Relaxed surfaces of CaCuSb (P63/mmc)

Miller indices refer to the conventional cell with roughly a = 4.5 Å, c = 8.1 Å. A slab's termination, or an adsorbate's site, needn't be the most stable one. Unless it was free, the lattice is the bulk crystal's, which may come from another functional.

A (10-10) slab (6 Ca, 6 Cu and 6 Sb atoms), relaxed in r2SCAN:
18
Lattice="4.4317 0 0 0 8.2405 0 0 0 27.8134" pbc="T T F"
Cu 2.216 2.06 7.889
Sb 0 2.06 8.801
Ca 2.216 0.052 10.19
Ca 2.216 4.068 10.19
Sb 0 6.18 11.233
Cu 0 2.06 11.372
Cu 2.216 6.18 12.577
Sb 2.216 2.06 12.681
Ca 0 0 13.907
Ca 0 4.12 13.907
Sb 2.216 6.18 15.132
Cu 2.216 2.06 15.236
Cu 0 6.18 16.441
Sb 0 2.06 16.581
Ca 2.216 4.172 17.623
Ca 2.216 8.188 17.623
Sb 0 6.18 19.012
Cu 2.216 6.18 19.924

A (10-10) slab with O added as an adsorbate (12 Ca, 12 Cu, 1 O and 12 Sb atoms), relaxed in r2SCAN with the first 20 atoms held:
37
Lattice="-8.8635 0 0 -4.4317 -8.2405 0 0 0 27.8134" pbc="T T F"
Cu -11.079 -6.18 6.639
Cu -6.648 -6.18 6.639
Sb -8.863 -6.18 7.551
Sb -4.432 -6.18 7.551
Ca -11.079 -8.188 8.94
Ca -6.648 -8.188 8.94
Ca -11.079 -4.172 8.94
Ca -6.648 -4.172 8.94
Sb -8.863 -2.06 9.983
Sb -4.432 -2.06 9.983
Cu -8.863 -6.18 10.122
Cu -4.432 -6.18 10.122
Cu -6.648 -2.06 11.327
Cu -2.216 -2.06 11.327
Sb -11.079 -6.18 11.431
Sb -6.648 -6.18 11.431
Ca -8.863 -4.12 12.657
Ca -4.432 -4.12 12.657
Ca -4.432 0 12.657
Ca 0 0 12.657
Sb -6.63 -2.006 13.912
Sb -2.234 -2.006 13.912
Cu -11.136 -6.253 13.98
Cu -6.591 -6.253 13.98
Sb -8.863 -6.134 15.193
Cu -4.432 -2.446 15.219
Cu -8.863 -1.993 15.204
Sb -4.432 -6.193 15.394
Ca -10.949 -4.119 16.248
Ca -6.778 -4.119 16.248
Ca -6.376 -0.062 16.523
Ca -2.487 -0.062 16.523
O -4.432 -0.522 17.455
Sb -8.863 -1.851 17.784
Sb -4.432 -2.524 17.875
Cu -6.727 -2.51 18.702
Cu -2.137 -2.51 18.702

A (10-10) slab with O added as an adsorbate (12 Ca, 12 Cu, 1 O and 12 Sb atoms), relaxed in r2SCAN with the first 20 atoms held:
37
Lattice="-8.8635 0 0 -4.4317 -8.2405 0 0 0 27.8134" pbc="T T F"
Cu -11.079 -6.18 6.639
Cu -6.648 -6.18 6.639
Sb -8.863 -6.18 7.551
Sb -4.432 -6.18 7.551
Ca -11.079 -8.188 8.94
Ca -6.648 -8.188 8.94
Ca -11.079 -4.172 8.94
Ca -6.648 -4.172 8.94
Sb -8.863 -2.06 9.983
Sb -4.432 -2.06 9.983
Cu -8.863 -6.18 10.122
Cu -4.432 -6.18 10.122
Cu -6.648 -2.06 11.327
Cu -2.216 -2.06 11.327
Sb -11.079 -6.18 11.431
Sb -6.648 -6.18 11.431
Ca -8.863 -4.12 12.657
Ca -4.432 -4.12 12.657
Ca -4.432 0 12.657
Ca 0 0 12.657
Cu -11.079 -6.227 13.941
Sb -6.648 -2.002 13.856
Sb -2.216 -1.982 13.903
Cu -6.648 -6.387 14.005
Sb -8.911 -6.241 15.259
Sb -4.384 -6.241 15.259
Cu -8.864 -2.012 15.256
Cu -4.432 -2.012 15.256
Ca -6.648 -4.178 16.135
Ca -2.216 -4.005 16.33
Ca -6.648 -0.048 16.444
Ca -6.648 -7.239 17.523
Sb -8.737 -1.994 17.833
Sb -4.558 -1.994 17.833
O -6.648 -5.214 18.049
Cu -6.648 -3.418 18.638
Cu -2.216 -2.066 18.55

A (10-10) slab (12 Ca, 12 Cu and 12 Sb atoms), relaxed in r2SCAN with the first 20 atoms held:
36
Lattice="-8.8635 0 0 -4.4317 -8.2405 0 0 0 27.8134" pbc="T T F"
Cu -11.079 -6.18 6.639
Cu -6.648 -6.18 6.639
Sb -8.863 -6.18 7.551
Sb -4.432 -6.18 7.551
Ca -11.079 -8.188 8.94
Ca -6.648 -8.188 8.94
Ca -11.079 -4.172 8.94
Ca -6.648 -4.172 8.94
Sb -8.863 -2.06 9.983
Sb -4.432 -2.06 9.983
Cu -8.863 -6.18 10.122
Cu -4.432 -6.18 10.122
Cu -6.648 -2.06 11.327
Cu -2.216 -2.06 11.327
Sb -11.079 -6.18 11.431
Sb -6.648 -6.18 11.431
Ca -8.863 -4.12 12.657
Ca -4.432 -4.12 12.657
Ca -4.432 0 12.657
Ca 0 0 12.657
Sb -6.648 -2.063 13.882
Sb -2.216 -2.063 13.882
Cu -11.077 -6.182 13.987
Cu -6.65 -6.182 13.987
Cu -8.863 -2.064 15.191
Cu -4.432 -2.068 15.191
Sb -8.863 -6.182 15.336
Sb -4.432 -6.182 15.327
Ca -6.646 -4.069 16.379
Ca -2.217 -4.069 16.379
Ca -6.648 -0.052 16.375
Ca -2.215 -0.052 16.375
Sb -4.432 -2.077 17.764
Sb -8.863 -2.049 17.763
Cu -6.648 -2.051 18.673
Cu -2.216 -2.051 18.673
